Relaxed crystal structures

CoW3N6 (Cm), relaxed in r2SCAN:
{"group": "Cm", "cell": {"a": 5.016, "b": 8.656, "c": 5.187, "beta": 109.67}, "sites": [["W", "2a", 0, 0, 0], ["Co", "2a", 0.183, 0, 0.5187], ["W", "4b", 0.0246, 0.3306, 0.0447], ["N", "2a", 0.5666, 0, 0.7812], ["N", "2a", 0.7771, 0, 0.2789], ["N", "4b", 0.1238, 0.1556, 0.7781], ["N", "4b", 0.2613, 0.1523, 0.2742]]}

CoW31N48 (Cm), relaxed in r2SCAN:
{"group": "Cm", "cell": {"a": 9.991, "b": 17.21, "c": 10.643, "beta": 108.43}, "sites": [["Co", "2a", 0.0902, 0, 0.2543], ["W", "2a", 0.5926, 0, 0.2712], ["W", "4b", 0.3443, 0.2507, 0.2715], ["W", "2a", 0.0913, 0, 0.7695], ["W", "2a", 0.592, 0, 0.7685], ["W", "4b", 0.3428, 0.2502, 0.7684], ["W", "2a", 0, 0, 0.0049], ["W", "2a", 0.4989, 0, 0.0001], ["W", "4b", 0.2502, 0.2504, 0.0004], ["W", "2a", 0.0006, 0, 0.4965], ["W", "2a", 0.4963, 0, 0.498], ["W", "4b", 0.2502, 0.2503, 0.4998], ["W", "4b", 0.0086, 0.1653, 0.0142], ["W", "4b", 0.508, 0.1657, 0.0124], ["W", "4b", 0.2581, 0.4157, 0.0136], ["W", "4b", 0.7579, 0.4152, 0.0141], ["W", "4b", 0.0085, 0.1646, 0.5114], ["W", "4b", 0.5078, 0.1658, 0.5121], ["W", "4b", 0.2574, 0.4158, 0.5117], ["W", "4b", 0.757, 0.4159, 0.512], ["N", "2a", 0.2831, 0, 0.3861], ["N", "2a", 0.7915, 0, 0.3805], ["N", "4b", 0.5427, 0.2503, 0.3824], ["N", "2a", 0.2904, 0, 0.8843], ["N", "2a", 0.7916, 0, 0.8833], ["N", "4b", 0.5421, 0.2502, 0.8837], ["N", "2a", 0.3861, 0, 0.1341], ["N", "2a", 0.8853, 0, 0.1318], ["N", "4b", 0.6373, 0.2496, 0.134], ["N", "2a", 0.3872, 0, 0.6342], ["N", "2a", 0.8866, 0, 0.6324], ["N", "4b", 0.637, 0.2502, 0.6339], ["N", "4b", 0.0563, 0.0797, 0.3846], ["N", "4b", 0.548, 0.0835, 0.3806], ["N", "4b", 0.2995, 0.3339, 0.381], ["N", "4b", 0.7992, 0.3331, 0.3806], ["N", "4b", 0.0487, 0.0829, 0.8829], ["N", "4b", 0.5494, 0.0832, 0.8819], ["N", "4b", 0.3002, 0.3335, 0.8821], ["N", "4b", 0.7999, 0.3327, 0.8822], ["N", "4b", 0.1283, 0.0791, 0.1315], ["N", "4b", 0.6261, 0.0789, 0.1325], ["N", "4b", 0.3774, 0.3293, 0.1336], ["N", "4b", 0.8776, 0.3286, 0.1325], ["N", "4b", 0.1265, 0.0784, 0.633], ["N", "4b", 0.6264, 0.0785, 0.6317], ["N", "4b", 0.3773, 0.3294, 0.6324], ["N", "4b", 0.8781, 0.328, 0.6328]]}

NaWN2 (P63/mmc), relaxed in r2SCAN:
{"group": "P6_3/mmc", "cell": {"a": 2.939, "c": 11.754}, "sites": [["Na", "2a", 0, 0, 0], ["W", "2d", "1/3", "2/3", 0.75], ["N", "4f", "1/3", "2/3", 0.1469]]}

Na3W7N12 (P-31m), relaxed in r2SCAN:
{"group": "P-31m", "cell": {"a": 5.051, "c": 10.837}, "sites": [["W", "1a", 0, 0, 0], ["W", "6k", 0.6556, 0, 0.231], ["Na", "1b", 0, 0, 0.5], ["Na", "2d", "1/3", "2/3", 0.5], ["N", "6k", 0.3193, 0, 0.1142], ["N", "6k", 0.3278, 0, 0.3414]]}

K2W7N12 (P-31m), relaxed in r2SCAN:
{"group": "P-31m", "cell": {"a": 5.051, "c": 11.672}, "sites": [["W", "1a", 0, 0, 0], ["W", "6k", 0.6554, 0, 0.2162], ["K", "2d", "1/3", "2/3", 0.5], ["N", "6k", 0.3178, 0, 0.1062], ["N", "6k", 0.3247, 0, 0.3152]]}

Li9W11N20 (C2/m), relaxed in r2SCAN:
{"group": "C2/m", "cell": {"a": 5.018, "b": 14.509, "c": 10.391, "beta": 90.05}, "sites": [["W", "2a", 0, 0, 0], ["Li", "4g", 0, 0.21, 0], ["Li", "4g", 0, 0.3875, 0], ["Li", "2c", 0, 0, 0.5], ["Li", "4h", 0, 0.2016, 0.5], ["Li", "4h", 0, 0.3989, 0.5], ["W", "4i", 0.6609, 0, 0.248], ["W", "8j", 0.6645, 0.1999, 0.2472], ["W", "8j", 0.6697, 0.3976, 0.2495], ["N", "4i", 0.3226, 0, 0.1207], ["N", "8j", 0.3309, 0.2, 0.1301], ["N", "8j", 0.3376, 0.4031, 0.1198], ["N", "4i", 0.3324, 0, 0.363], ["N", "8j", 0.3327, 0.2002, 0.3664], ["N", "8j", 0.3327, 0.4014, 0.3616]]}

Li13W15N28 (P-3), relaxed in r2SCAN:
{"group": "P-3", "cell": {"a": 7.674, "c": 10.429}, "sites": [["W", "1a", 0, 0, 0], ["Li", "6g", 0.3017, 0.8516, -0.0008], ["Li", "1b", 0, 0, 0.5], ["Li", "6g", 0.2876, 0.8574, 0.4999], ["W", "6g", 0.8027, 0.7541, 0.2502], ["W", "6g", 0.3819, 0.4785, 0.247], ["W", "2d", "2/3", "1/3", 0.2493], ["N", "6g", 0.1831, 0.228, 0.1214], ["N", "6g", 0.6193, 0.5243, 0.1307], ["N", "2d", "1/3", "2/3", 0.1293], ["N", "6g", 0.1886, 0.2345, 0.361], ["N", "6g", 0.6179, 0.5247, 0.3674], ["N", "2d", "1/3", "2/3", 0.3642]]}

Li13W15N28 (C2/m), relaxed in r2SCAN:
{"group": "C2/m", "cell": {"a": 5.018, "b": 20.314, "c": 10.439, "beta": 90.15}, "sites": [["W", "2a", 0, 0, 0], ["Li", "4g", 0, 0.1532, 0], ["Li", "4g", 0, 0.2841, 0], ["Li", "4g", 0, 0.4172, 0], ["Li", "2c", 0, 0, 0.5], ["Li", "4h", 0, 0.1449, 0.5], ["Li", "4h", 0, 0.2858, 0.5], ["Li", "4h", 0, 0.4273, 0.5], ["W", "4i", 0.6619, 0, 0.2473], ["W", "8j", 0.6654, 0.1426, 0.2476], ["W", "8j", 0.6607, 0.2858, 0.2501], ["W", "8j", 0.6698, 0.427, 0.2491], ["N", "4i", 0.3219, 0, 0.1207], ["N", "8j", 0.3318, 0.1432, 0.1317], ["N", "8j", 0.3291, 0.2854, 0.1324], ["N", "8j", 0.3379, 0.4308, 0.1197], ["N", "4i", 0.3319, 0, 0.3619], ["N", "8j", 0.3347, 0.1423, 0.3666], ["N", "8j", 0.329, 0.2861, 0.3662], ["N", "8j", 0.3327, 0.4298, 0.3609]]}

Li13W15N28 (R-3), relaxed in r2SCAN:
{"group": "R-3", "cell": {"a": 7.85, "c": 30.717}, "sites": [["W", "3a", 0, 0, 0], ["Li", "18f", 0.3063, 0.8608, 0.0025], ["Li", "3b", 0, 0, 0.5], ["Li", "18f", 0.2909, 0.8511, 0.4956], ["W", "18f", 0.8308, 0.7837, 0.0831], ["W", "18f", 0.3493, 0.4493, 0.0837], ["W", "6c", 0, 0, 0.7416], ["N", "18f", 0.193, 0.2438, 0.0379], ["N", "18f", 0.6197, 0.522, 0.0463], ["N", "6c", 0, 0, 0.3803], ["N", "6c", 0, 0, 0.1297], ["N", "18f", 0.2961, 0.8608, 0.1192], ["N", "18f", 0.7103, 0.1391, 0.1185]]}

Li13W15N28 (R3), relaxed in r2SCAN:
{"group": "R3", "cell": {"a": 7.658, "c": 31.736}, "sites": [["W", "3a", 0, 0, 0.003], ["Li", "9b", 0.2995, 0.8486, 0.0009], ["Li", "9b", 0.6941, 0.1441, 0.0008], ["N", "9b", 0.813, 0.7668, 0.0389], ["N", "9b", 0.3805, 0.4762, 0.0425], ["N", "3a", 0, 0, 0.7087], ["W", "9b", 0.1961, 0.2443, 0.0818], ["W", "9b", 0.6184, 0.522, 0.0807], ["W", "3a", 0, 0, 0.4151], ["N", "9b", 0.8107, 0.7645, 0.1183], ["N", "9b", 0.3817, 0.4748, 0.1203], ["N", "3a", 0, 0, 0.7861], ["Li", "9b", 0.1902, 0.2383, 0.1682], ["Li", "9b", 0.616, 0.524, 0.1678], ["Li", "3a", 0, 0, 0.5017], ["N", "9b", 0.1813, 0.2254, 0.9576], ["N", "9b", 0.6185, 0.5242, 0.9548], ["N", "3a", 0, 0, 0.2881], ["W", "3a", 0, 0, 0.9142], ["W", "9b", 0.2898, 0.8589, 0.916], ["W", "9b", 0.7156, 0.1461, 0.9162], ["N", "9b", 0.1909, 0.2379, 0.8782], ["N", "9b", 0.6184, 0.5242, 0.8771], ["N", "3a", 0, 0, 0.2104]]}
